Crystal record: NaSr2O6At (Fm-3m)

This crystal was modelled from NaBa2O6At (Fm-3m; itself a constructed crystal) by replacing Ba by Sr.

Method
PBEsol: plane-wave DFT (VASP), gave the structure
HSE06: hybrid DFT (VASP), relaxed for itself
PET-MAD-S 1.6+D3(BJ): machine-learned potential, relaxed for itself

Computing times, on virtual CPUs of a shared Intel Xeon server
Method | k-points | One run
PBEsol (VASP) | 5×5×5 | 50 s on 1 CPU
r2SCAN (VASP) | 5×5×5 | 2 min on 1 CPU
mTASK (VASP) | 5×5×5 | 13 min on 1 CPU
DD-RSH-CAM (VASP) | 3×3×3 | 4.8 min on 2 CPUs
HSE06 (VASP) | 3×3×3 | 3.3 min on 8 CPUs
PET-MAD-S 1.6+D3(BJ) | n/a | under 1 s on 1 CPU
One run is the wall time to compute the 10-atom cell from scratch, at fixed geometry with those k-points, plus any analysis of its bands, orbitals and charges, which differs between methods. One run of DD-RSH-CAM (VASP) leaves out the run for its permittivity. Semilocal runs correct the energies, forces and stresses of HSE06 (VASP) for a coarse k-mesh, and a single run's time leaves them out.

Spin-orbit coupling splits the 6p bands of At by 2 eV or more, so the gaps, masses and densities of states of a method without it are rough. The HSE06 k-mesh is coarse, which can put its gap about 0.05 eV off.

Structure
The crystal is cubic (Fm-3m). Its primitive cell in POSCAR format:
NaSr2O6At
1.0
4.1406 2.9278 2.9278
4.1406 2.9278 -2.9278
0 5.8557 0
O Na Sr At
6 1 2 1
Direct
0.7378 0.2622 0.2622
0.2622 0.7378 0.7378
0.2622 0.7378 0.2622
0.7378 0.2622 0.7378
0.2622 0.2622 0.7378
0.7378 0.7378 0.2622
0 0 0
0.25 0.25 0.25
0.75 0.75 0.75
0.5 0.5 0.5

Stability
At 0 K, PBEsol finds it unstable, with imaginary vibration at the zone centre (down to 176i cm⁻¹).

Properties
Property | PBEsol | HSE06 | PET-MAD-S 1.6+D3(BJ)
Band gap (eV) | 1.14 | 3.02 | n/a
Formation energy (eV/atom) | −1.745 | −1.674 | n/a
Volume per atom (Å³) | 14.20 | 14.27 | 14.08
Bulk modulus (GPa) | 85 | 85 | 93
Harmonic-mean electron mass (m_e) | 0.416 | 0.457 | n/a

In PBEsol the gap is direct; the valence edge is mainly O p; the conduction edge is mainly O p and At s. The hybrid DD-RSH-CAM in the program VASP disagrees on the band gap, giving 4.41 eV. mTASK in the program VASP disagrees on the harmonic-mean electron mass, giving 0.635 m_e.